Relaxed structures: Li2Ba2ZrS5

In Li2Ba2ZrS5, one Li atom in 6 was replaced by Ni, Zn or Pt. All runs used one cell of 30 atoms, in which the atoms and the lattice relaxed.

Li2Ba2ZrS5 (C2/m), relaxed in r2SCAN (our DFT code):
{"group": "C2/m", "cell": {"a": 13.658, "b": 4.027, "c": 9.701, "beta": 118.33}, "sites": [["Ba", "4i", 0.174, 0, 0.7224], ["Li", "4i", 0.0685, 0.5, 0.3192], ["S", "2d", 0, 0.5, 0.5], ["S", "4i", 0.1016, 0.5, 0.9397], ["S", "4i", 0.1498, 0, 0.284], ["Zr", "2a", 0, 0, 0]]}

Li2Ba2ZrS5 (C2/m), relaxed in vdW-DF3-opt1 (Quantum ESPRESSO):
{"group": "C2/m", "cell": {"a": 13.52, "b": 3.999, "c": 9.53, "beta": 118.28}, "sites": [["Ba", "4i", 0.1742, 0, 0.7218], ["Li", "4i", 0.069, 0.5, 0.3191], ["S", "2d", 0, 0.5, 0.5], ["S", "4i", 0.1028, 0.5, 0.9399], ["S", "4i", 0.1511, 0, 0.2884], ["Zr", "2a", 0, 0, 0]]}

Ni substituting for Li in Li2Ba2ZrS5 (C2/m), 1 in 6, spin-polarized, relaxed in r2SCAN (our DFT code):
30
Lattice="6.8294 -6.0479 0.0827 6.8294 6.0479 0.0827 -4.4228 0 8.3367" pbc="T T T"
S 5.167 -4.045 0.522
S 5.167 4.045 0.522
S 5.177 0 0.572
Ba 3.158 -2.021 2.415
S 0.741 0 2.379
Ba 3.158 2.021 2.415
S 7.536 -2.014 2.53
S 7.536 2.014 2.53
Ba 9.977 0 2.554
Li 6.31 -4.037 2.676
Li 6.31 4.037 2.676
Li 6.268 0 2.763
S 4.617 -4.024 4.234
S 4.617 4.024 4.234
S 4.49 0 4.379
Li 2.923 -4.006 5.783
Li 2.923 4.006 5.783
Ba 6.087 -2.034 6.047
S 1.681 -1.941 5.952
Ba -0.789 0 5.991
S 8.525 0 6.024
S 1.681 1.941 5.952
Ba 6.087 2.034 6.047
Ni 2.919 0 6.08
S 4.091 -3.997 7.917
S 4.091 3.997 7.917
S 4.151 0 7.993
Zr 2.482 -1.984 8.372
Zr 2.482 1.984 8.372
Zr 9.171 0 8.489

Ni substituting for Li in Li2Ba2ZrS5 (C2/m), 1 in 6, spin-polarized, relaxed in PBEsol (our DFT code):
30
Lattice="6.7537 -5.9324 0.0666 6.7537 5.9324 0.0666 -4.3921 0 8.2177" pbc="T T T"
S 5.101 -3.952 0.499
S 5.101 3.952 0.499
S 5.076 0 0.581
Ba 3.111 -1.986 2.346
Ba 3.111 1.986 2.346
S 0.75 0 2.358
S 7.478 -1.965 2.492
Ba 9.884 0 2.469
S 7.478 1.965 2.492
Li 6.25 -3.95 2.621
Li 6.25 3.95 2.621
Li 6.209 0 2.733
S 4.557 -3.933 4.161
S 4.557 3.933 4.161
S 4.423 0 4.303
Li 2.856 -3.903 5.679
Li 2.856 3.903 5.679
S 1.623 -1.846 5.835
S 1.623 1.846 5.835
Ba -0.836 0 5.942
S 8.399 0 5.882
Ba 6.021 -2.002 5.968
Ni 2.924 0 5.975
Ba 6.021 2.002 5.968
S 4.027 -3.91 7.782
S 4.027 3.91 7.782
S 4.135 0 7.851
Zr 2.408 -1.895 8.232
Zr 2.408 1.895 8.232
Zr 9.066 0 8.331

Zn substituting for Li in Li2Ba2ZrS5 (C2/m), 1 in 6, relaxed in r2SCAN (our DFT code):
30
Lattice="6.8207 -6.0241 0.0051 6.8207 6.0241 0.0051 -4.513 0 8.5314" pbc="T T T"
Zr 6.82 -2.042 0.066
Zr 6.82 2.042 0.066
S 5.141 -3.995 0.528
S 5.141 3.995 0.528
S 5.144 0 0.556
Ba 3.201 -2.019 2.3
Ba 3.201 2.019 2.3
S 0.767 0 2.41
Ba 10.076 0 2.353
S 7.589 -1.993 2.45
S 7.589 1.993 2.45
Li 6.323 -4.021 2.728
Li 6.307 0 2.721
Li 6.323 4.021 2.728
S 4.569 -3.996 4.264
S 4.493 0 4.313
S 4.569 3.996 4.264
Li 2.812 -4.012 5.795
Li 2.812 4.012 5.795
Zn 2.809 0 5.855
S 1.568 -1.949 6.076
S 8.351 0 6.102
S 1.568 1.949 6.076
Ba 5.93 -2.032 6.215
Ba -0.961 0 6.206
Ba 5.93 2.032 6.215
S 3.981 -4.002 7.991
S 4.003 0 7.991
S 3.981 4.002 7.991
Zr -4.499 0 8.518

Zn substituting for Li in Li2Ba2ZrS5 (C2/m), 1 in 6, relaxed in PBEsol (our DFT code):
30
Lattice="6.7288 -5.9482 -0.0163 6.7288 5.9482 -0.0163 -4.4789 0 8.4131" pbc="T T T"
Zr 6.731 -2.013 0.041
Zr 6.731 2.013 0.041
S 5.064 -3.948 0.51
S 5.068 0 0.534
S 5.064 3.948 0.51
Ba 3.17 -1.993 2.235
Ba 3.17 1.993 2.235
Ba 9.953 0 2.266
S 7.518 -1.968 2.404
S 0.786 0 2.383
S 7.518 1.968 2.404
Li 6.257 -3.969 2.677
Li 6.241 0 2.677
Li 6.257 3.969 2.677
S 4.495 -3.946 4.183
S 4.419 0 4.229
S 4.495 3.946 4.183
Li 2.727 -3.964 5.681
Zn 2.727 0 5.747
Li 2.727 3.964 5.681
S 1.489 -1.932 5.962
S 8.18 0 5.966
S 1.489 1.932 5.962
Ba 5.807 -2.005 6.12
Ba -0.983 0 6.132
Ba 5.807 2.005 6.12
S 3.909 -3.953 7.848
S 3.909 3.953 7.848
S 3.935 0 7.86
Zr -4.469 0 8.4

Zn substituting for Li in Li2Ba2ZrS5 (C2/m), 1 in 6, relaxed in vdW-DF3-opt1 (Quantum ESPRESSO):
30
Lattice="6.7545 -5.9811 0.0111 6.7545 5.9811 0.0111 -4.4616 0 8.3888" pbc="T T T"
Zr 6.756 -2.025 0.071
Zr 6.756 2.025 0.071
S 5.08 -3.971 0.525
S 5.083 0 0.544
S 5.08 3.971 0.525
Ba 3.172 -2.004 2.267
Ba 9.975 0 2.328
Ba 3.172 2.004 2.267
S 0.766 0 2.407
S 7.519 -1.981 2.453
S 7.519 1.981 2.453
Li 6.272 -3.993 2.691
Li 6.26 0 2.681
Li 6.272 3.993 2.691
S 4.527 -3.966 4.199
S 4.471 0 4.232
S 4.527 3.966 4.199
Li 2.78 -3.984 5.703
Zn 2.774 0 5.749
Li 2.78 3.984 5.703
S 1.546 -1.948 5.947
S 1.546 1.948 5.947
S 8.276 0 5.978
Ba 5.877 -2.013 6.118
Ba -0.941 0 6.103
Ba 5.877 2.013 6.118
S 3.962 -3.973 7.866
S 3.987 0 7.877
S 3.962 3.973 7.866
Zr -4.45 0 8.378

Pt substituting for Li in Li2Ba2ZrS5 (C2/m), 1 in 6, spin-polarized, relaxed in r2SCAN (our DFT code):
30
Lattice="6.8864 -5.9924 0.0491 6.8864 5.9924 0.0491 -4.5015 0 8.459" pbc="T T T"
S 5.225 -4.008 0.503
S 5.225 4.008 0.503
S 5.194 0 0.587
Ba 3.18 -2.018 2.335
Ba 3.18 2.018 2.335
S 0.777 0 2.352
S 7.599 -1.999 2.491
S 7.599 1.999 2.491
Ba 10.05 0 2.604
Li 6.354 -4.003 2.687
Li 6.349 0 2.744
Li 6.354 4.003 2.687
S 4.636 -3.946 4.268
S 4.544 0 4.313
S 4.636 3.946 4.268
Li 2.912 -3.931 5.817
Li 2.912 3.931 5.817
S 1.545 -1.912 6.049
S 8.579 0 6.05
S 1.545 1.912 6.049
Ba 6.108 -1.994 6.131
Ba -0.93 0 6.142
Ba 6.108 1.994 6.131
Pt 3.009 0 6.191
S 4.061 -3.919 7.96
S 4.061 3.919 7.96
S 4.284 0 8.192
Zr 2.462 -1.877 8.446
Zr 2.462 1.877 8.446
Zr 9.182 0 8.546

Pt substituting for Li in Li2Ba2ZrS5 (C2/m), 1 in 6, spin-polarized, relaxed in PBEsol (our DFT code):
30
Lattice="6.7854 -5.9183 0.0385 6.7854 5.9183 0.0385 -4.4476 0 8.3313" pbc="T T T"
S 5.14 -3.95 0.491
S 5.14 3.95 0.491
S 5.096 0 0.575
Ba 3.144 -1.996 2.279
S 0.791 0 2.335
Ba 3.144 1.996 2.279
S 7.517 -1.972 2.456
Ba 9.922 0 2.525
S 7.517 1.972 2.456
Li 6.281 -3.953 2.644
Li 6.281 3.953 2.644
Li 6.273 0 2.705
S 4.565 -3.896 4.197
S 4.46 0 4.239
S 4.565 3.896 4.197
Li 2.835 -3.887 5.712
Li 2.835 3.887 5.712
S 1.492 -1.9 5.923
S 8.408 0 5.923
S 1.492 1.9 5.923
Ba 5.988 -1.967 6.05
Ba 5.988 1.967 6.05
Ba -0.917 0 6.053
Pt 2.937 0 6.086
S 3.997 -3.883 7.829
S 3.997 3.883 7.829
S 4.215 0 8.056
Zr 2.403 -1.86 8.305
Zr 2.403 1.86 8.305
Zr 9.052 0 8.391
